Relaxed structures from a DFT study of the Ga vacancy at the threading edge (a-type) dislocation in GaN (P63mc)

They can include metastable forms and reference structures, such as a clean host or a free molecule. Learned potentials proposed many of the starting structures, and made any amorphous part.

The defect in the dipole's cell (Ga339N340, charge -2), relaxed in r2SCAN:
679
Lattice="27.1054 0 -0.0001 1.511 27.6512 -0.0001 0 0 10.3674" pbc="T T T"
Ga 16.187 1.614 0
Ga 12.822 1.766 0.001
Ga 9.429 1.942 0
Ga 17.88 4.294 0
Ga 4.12 4.727 0
Ga 7.869 4.75 0.002
Ga 19.522 7.014 0.001
Ga 22.721 7.033 -0.001
Ga 16.333 7.08 0.001
Ga 13.168 7.218 -0.001
Ga 10.045 7.406 0
Ga 17.975 9.812 0.005
Ga 21.075 9.771 0.004
Ga 24.168 9.847 0.002
Ga 14.915 9.957 0.006
Ga 27.196 10.045 0.002
Ga 11.9 10.142 0.005
Ga 8.973 10.423 0
Ga 19.522 12.546 0.005
Ga 22.582 12.56 0.001
Ga 16.506 12.711 0.009
Ga 13.511 12.913 0.006
Ga 1.443 13.062 -0.001
Ga 10.534 13.135 0.005
Ga 4.453 13.271 0.002
Ga 7.518 13.294 0.004
Ga 18.072 15.444 0.018
Ga 15.099 15.684 0.009
Ga 12.096 15.876 0.008
Ga 2.891 15.979 0.002
Ga 9.055 16.023 0.007
Ga 5.97 16.062 0.005
Ga 16.769 18.437 0.017
Ga 13.731 18.616 0.011
Ga 4.37 18.799 0.002
Ga 7.511 18.819 0.005
Ga 10.641 18.753 0.008
Ga 23.125 21.118 0.017
Ga 15.632 21.282 0.017
Ga 12.368 21.446 0.006
Ga 9.128 21.54 0.003
Ga 5.885 21.555 0.001
Ga 17.553 23.879 0.01
Ga 14.166 24.067 0.003
Ga 10.82 24.22 0.001
Ga 7.507 24.278 0
Ga 15.95 26.655 0.003
Ga 12.562 26.831 0.002
Ga 9.179 26.985 -0.001
Ga 19.677 18.129 0.05
Ga 18.954 21.087 0.091
N 21.08 9.774 1.947
N 24.175 9.851 1.945
N 27.212 10.057 1.944
N 3.036 10.38 1.927
N 8.945 10.428 1.93
N 5.989 10.656 1.905
N 19.528 12.551 1.94
N 22.582 12.563 1.934
N 25.582 12.779 1.938
N 1.436 13.073 1.938
N 10.538 13.147 1.945
N 4.439 13.3 1.934
N 7.529 13.322 1.936
N 21.05 15.236 1.907
N 18.088 15.477 1.949
N 24.013 15.478 1.922
N 26.967 15.789 1.937
N 2.882 15.996 1.941
N 9.065 16.038 1.947
N 5.97 16.074 1.944
N 22.443 18.115 1.892
N 16.764 18.462 1.948
N 25.326 18.496 1.922
N 1.26 18.695 1.939
N 4.373 18.801 1.946
N 26.455 21.311 1.947
N 19.52 1.537 1.964
N 16.19 1.596 1.966
N 22.855 1.575 1.963
N 12.818 1.75 1.966
N 26.242 1.715 1.963
N 2.554 1.9 1.966
N 9.424 1.923 1.969
N 5.993 2.081 1.974
N 17.88 4.284 1.962
N 21.164 4.266 1.96
N 24.472 4.333 1.961
N 14.585 4.379 1.964
N 0.726 4.49 1.963
N 11.244 4.542 1.966
N 4.164 4.705 1.972
N 7.821 4.729 1.975
N 19.524 7.011 1.957
N 22.735 7.029 1.955
N 16.322 7.081 1.958
N 25.957 7.142 1.955
N 13.122 7.225 1.96
N 2.092 7.361 1.954
N 9.894 7.423 1.957
N 5.212 7.8 1.955
N 6.782 7.812 1.957
N 17.978 9.818 1.951
N 14.911 9.971 1.954
N 11.881 10.159 1.951
N 16.517 12.731 1.951
N 13.518 12.932 1.951
N 15.106 15.706 1.952
N 12.102 15.891 1.95
N 19.737 18.221 1.95
N 13.727 18.625 1.953
N 7.514 18.821 1.95
N 10.643 18.759 1.952
N 18.86 21.129 1.978
N 23.104 21.059 1.965
N 15.602 21.279 1.965
N 12.359 21.438 1.96
N 2.631 21.469 1.952
N 5.886 21.543 1.955
N 9.126 21.53 1.958
N 21.03 23.671 1.972
N 24.505 23.848 1.962
N 17.529 23.888 1.97
N 14.155 24.051 1.964
N 27.924 24.056 1.957
N 4.184 24.208 1.959
N 10.818 24.201 1.963
N 7.505 24.258 1.962
N 19.349 26.474 1.969
N 22.71 26.466 1.967
N 15.943 26.64 1.967
N 26.12 26.614 1.963
N 2.429 26.797 1.962
N 12.56 26.809 1.966
N 5.825 26.956 1.966
N 9.181 26.96 1.967
Ga 21.653 19.762 2.491
Ga 17.847 0.677 2.592
Ga 21.19 0.67 2.59
Ga 14.472 0.825 2.594
Ga 24.574 0.806 2.59
Ga 0.88 0.987 2.591
Ga 11.088 0.998 2.594
Ga 4.305 1.162 2.59
Ga 7.682 1.166 2.591
Ga 16.215 3.441 2.593
Ga 19.519 3.381 2.593
Ga 22.83 3.419 2.591
Ga 12.881 3.589 2.594
Ga 26.182 3.554 2.591
Ga 2.48 3.742 2.595
Ga 9.501 3.767 2.597
Ga 5.995 3.961 2.598
Ga 17.907 6.125 2.595
Ga 21.135 6.106 2.594
Ga 14.685 6.222 2.595
Ga 24.375 6.172 2.592
Ga 0.53 6.325 2.591
Ga 11.451 6.382 2.594
Ga 3.819 6.527 2.593
Ga 8.178 6.553 2.596
Ga 19.519 8.849 2.597
Ga 16.402 8.922 2.6
Ga 22.652 8.865 2.596
Ga 25.761 8.976 2.597
Ga 13.328 9.07 2.6
Ga 1.701 9.186 2.598
Ga 10.296 9.255 2.601
Ga 4.612 9.556 2.593
Ga 7.381 9.575 2.593
Ga 21.059 11.604 2.595
Ga 17.979 11.653 2.599
Ga 24.138 11.681 2.594
Ga 14.958 11.821 2.599
Ga 27.152 11.9 2.592
Ga 11.956 12.012 2.598
Ga 3.007 12.202 2.594
Ga 8.979 12.25 2.597
Ga 5.99 12.413 2.595
Ga 19.511 14.37 2.595
Ga 22.584 14.376 2.588
Ga 16.534 14.582 2.598
Ga 25.575 14.615 2.585
Ga 13.549 14.787 2.598
Ga 1.431 14.907 2.59
Ga 10.544 14.982 2.598
Ga 4.444 15.106 2.596
Ga 7.513 15.129 2.598
Ga 21.026 17.018 2.567
Ga 23.981 17.299 2.576
Ga 18.187 17.35 2.586
Ga 15.203 17.562 2.599
Ga 26.904 17.63 2.585
Ga 12.153 17.733 2.597
Ga 2.843 17.822 2.592
Ga 5.95 17.898 2.594
Ga 9.067 17.865 2.596
Ga 17.227 20.282 2.571
Ga 24.892 20.292 2.559
Ga 13.944 20.459 2.588
Ga 28.146 20.516 2.579
Ga 4.281 20.63 2.587
Ga 10.723 20.592 2.592
Ga 7.506 20.653 2.591
Ga 19.199 22.878 2.588
Ga 22.814 22.901 2.587
Ga 15.803 23.105 2.586
Ga 26.27 23.136 2.582
Ga 2.538 23.302 2.585
Ga 12.455 23.272 2.59
Ga 5.858 23.379 2.589
Ga 9.152 23.368 2.591
Ga 21.024 25.552 2.588
Ga 17.605 25.711 2.592
Ga 24.444 25.698 2.585
Ga 14.217 25.885 2.592
Ga 27.866 25.892 2.587
Ga 10.844 26.044 2.591
Ga 4.158 26.051 2.588
Ga 7.505 26.104 2.59
N 21.676 19.9 4.44
N 17.911 6.131 4.548
N 21.128 6.115 4.547
N 14.709 6.223 4.548
N 24.35 6.18 4.545
N 0.449 6.32 4.542
N 11.536 6.371 4.545
N 3.563 6.49 4.524
N 8.44 6.515 4.526
N 19.516 8.843 4.542
N 16.403 8.911 4.543
N 22.646 8.861 4.54
N 25.745 8.966 4.537
N 13.344 9.051 4.542
N 1.664 9.168 4.533
N 10.337 9.232 4.538
N 4.541 9.542 4.505
N 7.457 9.562 4.507
N 17.97 11.633 4.538
N 21.058 11.591 4.534
N 24.145 11.668 4.532
N 14.944 11.793 4.541
N 27.159 11.883 4.533
N 11.949 11.989 4.542
N 3.005 12.196 4.526
N 8.984 12.243 4.53
N 5.992 12.377 4.517
N 19.504 14.346 4.527
N 22.592 14.36 4.518
N 16.504 14.535 4.537
N 25.587 14.598 4.523
N 13.53 14.758 4.543
N 1.441 14.892 4.53
N 10.532 14.967 4.54
N 4.452 15.088 4.531
N 7.504 15.11 4.534
N 21.044 17.001 4.487
N 18.096 17.247 4.514
N 23.982 17.288 4.5
N 15.171 17.529 4.545
N 26.906 17.613 4.528
N 12.136 17.716 4.545
N 2.846 17.809 4.535
N 5.947 17.89 4.539
N 9.056 17.854 4.542
N 17.15 20.259 4.54
N 24.894 20.298 4.516
N 28.148 20.52 4.538
N 4.28 20.634 4.544
N 10.714 20.593 4.549
N 7.502 20.656 4.547
N 26.274 23.163 4.549
N 2.54 23.324 4.549
N 17.844 0.706 4.559
N 21.193 0.701 4.557
N 24.577 0.843 4.553
N 14.471 0.854 4.558
N 0.88 1.02 4.556
N 11.088 1.026 4.559
N 4.309 1.197 4.561
N 7.677 1.2 4.562
N 19.518 3.401 4.554
N 22.827 3.442 4.553
N 16.216 3.46 4.555
N 12.889 3.606 4.556
N 26.174 3.578 4.552
N 2.466 3.76 4.56
N 9.516 3.78 4.562
N 5.996 4.024 4.574
N 13.924 20.457 4.55
N 19.218 22.967 4.564
N 22.833 22.951 4.558
N 15.796 23.134 4.559
N 12.448 23.292 4.555
N 5.857 23.396 4.551
N 9.147 23.383 4.553
N 21.028 25.589 4.565
N 17.605 25.747 4.561
N 24.453 25.743 4.552
N 14.212 25.917 4.557
N 27.87 25.928 4.551
N 4.162 26.082 4.554
N 7.504 26.127 4.555
N 10.837 26.072 4.558
N 20.308 19.869 4.992
Ga 4.886 7.714 5.088
Ga 7.113 7.733 5.09
Ga 22.401 18.135 5.141
Ga 18.88 21.112 5.116
Ga 23.158 21.108 5.133
Ga 16.187 1.615 5.184
Ga 19.518 1.554 5.182
Ga 22.855 1.599 5.181
Ga 26.241 1.743 5.181
Ga 12.821 1.768 5.184
Ga 2.551 1.926 5.182
Ga 9.429 1.942 5.184
Ga 5.995 2.115 5.18
Ga 17.88 4.294 5.183
Ga 21.161 4.279 5.182
Ga 24.464 4.349 5.18
Ga 14.591 4.388 5.182
Ga 0.708 4.501 5.178
Ga 11.264 4.547 5.179
Ga 4.12 4.728 5.184
Ga 7.869 4.75 5.186
Ga 19.522 7.014 5.185
Ga 22.721 7.033 5.183
Ga 16.334 7.08 5.185
Ga 25.912 7.142 5.181
Ga 13.168 7.218 5.183
Ga 1.947 7.349 5.181
Ga 10.045 7.407 5.183
Ga 17.975 9.812 5.189
Ga 21.075 9.772 5.187
Ga 24.168 9.848 5.187
Ga 14.914 9.956 5.189
Ga 27.196 10.046 5.185
Ga 11.9 10.142 5.189
Ga 3.013 10.377 5.181
Ga 8.972 10.424 5.184
Ga 5.992 10.579 5.171
Ga 19.522 12.547 5.19
Ga 22.582 12.561 5.186
Ga 16.504 12.709 5.189
Ga 25.587 12.769 5.181
Ga 13.511 12.912 5.189
Ga 1.443 13.062 5.183
Ga 10.534 13.135 5.189
Ga 4.453 13.271 5.185
Ga 7.518 13.294 5.187
Ga 21.042 15.256 5.188
Ga 18.063 15.443 5.186
Ga 24.011 15.47 5.175
Ga 15.097 15.684 5.19
Ga 26.972 15.773 5.179
Ga 12.095 15.876 5.191
Ga 2.89 15.979 5.185
Ga 9.055 16.023 5.19
Ga 5.97 16.062 5.188
Ga 19.653 18.097 5.187
Ga 16.766 18.439 5.19
Ga 25.307 18.485 5.175
Ga 13.727 18.617 5.19
Ga 1.253 18.687 5.182
Ga 4.369 18.799 5.185
Ga 7.51 18.819 5.188
Ga 10.639 18.753 5.19
Ga 15.613 21.283 5.176
Ga 26.457 21.325 5.164
Ga 12.362 21.446 5.184
Ga 2.63 21.484 5.177
Ga 9.126 21.54 5.185
Ga 5.885 21.555 5.182
Ga 21.011 23.703 5.191
Ga 17.544 23.894 5.19
Ga 24.511 23.899 5.183
Ga 14.162 24.071 5.184
Ga 27.926 24.089 5.179
Ga 4.186 24.235 5.181
Ga 10.819 24.222 5.184
Ga 7.506 24.279 5.183
Ga 19.343 26.496 5.182
Ga 22.709 26.493 5.18
Ga 15.947 26.659 5.186
Ga 26.123 26.652 5.18
Ga 2.431 26.831 5.181
Ga 12.561 26.833 5.185
Ga 5.83 26.985 5.181
Ga 9.179 26.985 5.183
N 19.519 1.537 7.147
N 16.191 1.594 7.15
N 22.855 1.576 7.147
N 12.818 1.75 7.15
N 26.245 1.721 7.146
N 2.555 1.903 7.15
N 17.88 4.284 7.145
N 21.164 4.267 7.144
N 24.471 4.335 7.144
N 14.585 4.378 7.147
N 0.727 4.492 7.147
N 19.524 7.011 7.14
N 22.735 7.03 7.139
N 16.322 7.081 7.142
N 25.956 7.143 7.139
N 13.121 7.222 7.144
N 2.092 7.362 7.138
N 9.894 7.422 7.141
N 5.212 7.799 7.139
N 6.782 7.812 7.14
N 17.979 9.819 7.134
N 21.08 9.777 7.131
N 24.173 9.855 7.129
N 14.908 9.964 7.137
N 27.212 10.056 7.128
N 11.88 10.156 7.135
N 3.036 10.379 7.111
N 8.944 10.426 7.113
N 5.989 10.655 7.089
N 19.529 12.559 7.124
N 22.577 12.575 7.119
N 16.507 12.712 7.131
N 25.583 12.776 7.121
N 13.514 12.927 7.135
N 1.437 13.07 7.122
N 10.536 13.145 7.128
N 4.439 13.298 7.117
N 7.528 13.321 7.119
N 21.043 15.286 7.105
N 18.051 15.433 7.122
N 24.021 15.471 7.105
N 15.092 15.694 7.135
N 26.972 15.785 7.12
N 12.094 15.888 7.133
N 2.884 15.993 7.124
N 9.061 16.037 7.13
N 5.97 16.073 7.127
N 19.565 18.079 7.109
N 22.477 18.141 7.053
N 16.708 18.449 7.134
N 25.355 18.502 7.113
N 13.696 18.628 7.134
N 1.276 18.696 7.123
N 4.378 18.801 7.13
N 7.512 18.822 7.133
N 10.631 18.76 7.135
N 18.584 21.167 7.083
N 23.448 21.17 7.069
N 15.509 21.299 7.134
N 26.557 21.334 7.121
N 12.328 21.446 7.14
N 2.663 21.476 7.132
N 5.893 21.546 7.137
N 9.118 21.534 7.14
N 24.541 23.893 7.147
N 14.144 24.061 7.147
N 27.941 24.072 7.14
N 4.19 24.214 7.142
N 10.813 24.206 7.146
N 7.505 24.262 7.145
N 26.13 26.629 7.145
N 2.434 26.804 7.145
N 12.557 26.812 7.149
N 5.827 26.959 7.149
N 9.423 1.925 7.152
N 5.993 2.083 7.158
N 11.244 4.541 7.15
N 4.164 4.706 7.156
N 7.821 4.729 7.158
N 21.032 23.646 7.163
N 17.517 23.89 7.155
N 19.349 26.468 7.153
N 22.711 26.465 7.151
N 15.942 26.64 7.151
N 9.18 26.962 7.151
Ga 19.924 19.936 7.578
Ga 23.994 17.296 7.745
Ga 22.137 19.959 7.697
Ga 17.848 0.674 7.775
Ga 21.188 0.671 7.773
Ga 14.472 0.825 7.778
Ga 24.578 0.815 7.774
Ga 0.882 0.991 7.775
Ga 11.087 1 7.778
Ga 4.305 1.164 7.774
Ga 7.681 1.168 7.775
Ga 16.215 3.44 7.777
Ga 19.518 3.381 7.776
Ga 22.829 3.42 7.775
Ga 12.881 3.589 7.778
Ga 26.183 3.558 7.775
Ga 2.481 3.744 7.779
Ga 9.5 3.768 7.781
Ga 5.995 3.962 7.781
Ga 17.907 6.125 7.779
Ga 21.135 6.106 7.778
Ga 14.685 6.221 7.779
Ga 24.375 6.173 7.776
Ga 0.53 6.327 7.775
Ga 11.451 6.381 7.778
Ga 3.819 6.527 7.777
Ga 8.177 6.553 7.78
Ga 19.52 8.85 7.781
Ga 16.402 8.922 7.783
Ga 22.651 8.867 7.78
Ga 25.76 8.978 7.78
Ga 13.326 9.066 7.784
Ga 1.702 9.186 7.781
Ga 10.295 9.253 7.784
Ga 4.612 9.555 7.777
Ga 7.381 9.574 7.777
Ga 21.058 11.608 7.779
Ga 17.981 11.654 7.783
Ga 24.134 11.688 7.777
Ga 14.951 11.81 7.784
Ga 27.152 11.898 7.776
Ga 11.953 12.009 7.782
Ga 3.008 12.201 7.778
Ga 8.978 12.248 7.781
Ga 5.99 12.411 7.779
Ga 19.512 14.382 7.777
Ga 22.575 14.395 7.77
Ga 16.508 14.55 7.785
Ga 25.578 14.61 7.77
Ga 13.536 14.779 7.782
Ga 1.434 14.903 7.774
Ga 10.538 14.979 7.782
Ga 4.446 15.104 7.78
Ga 7.511 15.127 7.782
Ga 21.03 17.095 7.756
Ga 18.065 17.254 7.804
Ga 15.152 17.548 7.782
Ga 26.923 17.623 7.769
Ga 12.132 17.729 7.782
Ga 2.852 17.818 7.775
Ga 5.951 17.896 7.778
Ga 9.06 17.864 7.781
Ga 17.018 20.277 7.789
Ga 25.048 20.319 7.763
Ga 13.886 20.461 7.778
Ga 28.198 20.52 7.766
Ga 4.296 20.631 7.772
Ga 10.706 20.593 7.777
Ga 7.506 20.653 7.776
Ga 19.156 22.887 7.781
Ga 22.878 22.918 7.759
Ga 15.778 23.115 7.771
Ga 26.294 23.151 7.76
Ga 2.548 23.307 7.768
Ga 12.446 23.277 7.774
Ga 5.86 23.381 7.772
Ga 9.149 23.37 7.774
Ga 21.025 25.543 7.77
Ga 17.603 25.714 7.779
Ga 24.458 25.722 7.772
Ga 14.213 25.891 7.777
Ga 27.872 25.903 7.771
Ga 10.842 26.048 7.775
Ga 4.16 26.055 7.772
Ga 7.505 26.106 7.774
N 17.844 0.705 9.742
N 21.193 0.701 9.74
N 24.578 0.843 9.738
N 14.472 0.851 9.742
N 0.88 1.02 9.74
N 11.088 1.025 9.743
N 4.309 1.197 9.745
N 7.677 1.199 9.746
N 19.518 3.401 9.737
N 22.827 3.442 9.736
N 16.216 3.459 9.738
N 12.89 3.605 9.739
N 26.174 3.578 9.737
N 2.466 3.76 9.744
N 9.516 3.78 9.746
N 17.911 6.131 9.732
N 21.128 6.114 9.731
N 14.709 6.223 9.732
N 24.35 6.18 9.729
N 0.449 6.32 9.726
N 11.536 6.37 9.729
N 3.563 6.49 9.707
N 8.44 6.515 9.71
N 19.516 8.843 9.726
N 16.403 8.911 9.727
N 22.646 8.86 9.723
N 25.746 8.966 9.72
N 13.345 9.051 9.727
N 1.665 9.167 9.717
N 10.337 9.232 9.722
N 4.541 9.542 9.689
N 7.457 9.562 9.691
N 17.969 11.633 9.722
N 21.058 11.59 9.718
N 24.146 11.668 9.714
N 14.946 11.794 9.727
N 27.16 11.882 9.717
N 11.95 11.989 9.726
N 3.005 12.196 9.71
N 8.984 12.243 9.714
N 5.992 12.377 9.7
N 19.5 14.342 9.707
N 22.594 14.358 9.699
N 16.509 14.538 9.725
N 25.591 14.594 9.708
N 13.531 14.758 9.728
N 1.442 14.892 9.714
N 10.532 14.967 9.724
N 4.453 15.088 9.715
N 7.504 15.11 9.718
N 21.037 17.001 9.667
N 18.112 17.254 9.731
N 23.986 17.278 9.676
N 15.173 17.527 9.728
N 26.908 17.612 9.712
N 12.138 17.717 9.73
N 2.846 17.809 9.72
N 5.947 17.89 9.724
N 9.057 17.854 9.727
N 20.257 19.845 9.689
N 21.805 19.843 9.723
N 17.177 20.257 9.746
N 24.887 20.307 9.731
N 13.933 20.457 9.74
N 28.148 20.521 9.729
N 4.28 20.634 9.73
N 10.717 20.593 9.736
N 7.503 20.656 9.732
N 19.228 22.937 9.745
N 22.838 22.944 9.736
N 15.799 23.128 9.741
N 26.277 23.163 9.731
N 2.541 23.323 9.733
N 12.45 23.291 9.739
N 5.857 23.396 9.735
N 9.148 23.383 9.737
N 21.029 25.591 9.745
N 17.609 25.738 9.745
N 24.454 25.743 9.741
N 14.214 25.915 9.742
N 27.87 25.929 9.737
N 4.162 26.082 9.739
N 7.504 26.127 9.739
N 10.838 26.072 9.742
N 5.996 4.024 9.758
Ga 4.887 7.714 10.272
Ga 7.113 7.733 10.274
Ga 22.408 18.093 10.348
Ga 19.518 1.554 10.366
Ga 22.855 1.599 10.365
Ga 26.241 1.743 10.365
Ga 2.551 1.925 10.366
Ga 5.995 2.115 10.364
Ga 21.161 4.279 10.366
Ga 24.464 4.348 10.364
Ga 14.591 4.388 10.366
Ga 0.708 4.501 10.361
Ga 11.264 4.546 10.363
Ga 25.912 7.142 10.364
Ga 1.947 7.349 10.364
Ga 3.013 10.377 10.365
Ga 5.992 10.579 10.355
Ga 25.588 12.766 10.366
Ga 21.04 15.253 10.356
Ga 24.014 15.465 10.356
Ga 26.973 15.773 10.363
Ga 25.304 18.48 10.356
Ga 1.253 18.687 10.366
Ga 26.453 21.327 10.361
Ga 2.63 21.484 10.365
Ga 21.012 23.707 10.362
Ga 24.511 23.894 10.362
Ga 27.925 24.088 10.362
Ga 4.186 24.234 10.365
Ga 19.343 26.495 10.366
Ga 22.709 26.494 10.364
Ga 26.123 26.651 10.366
Ga 2.431 26.83 10.365
Ga 5.83 26.985 10.365
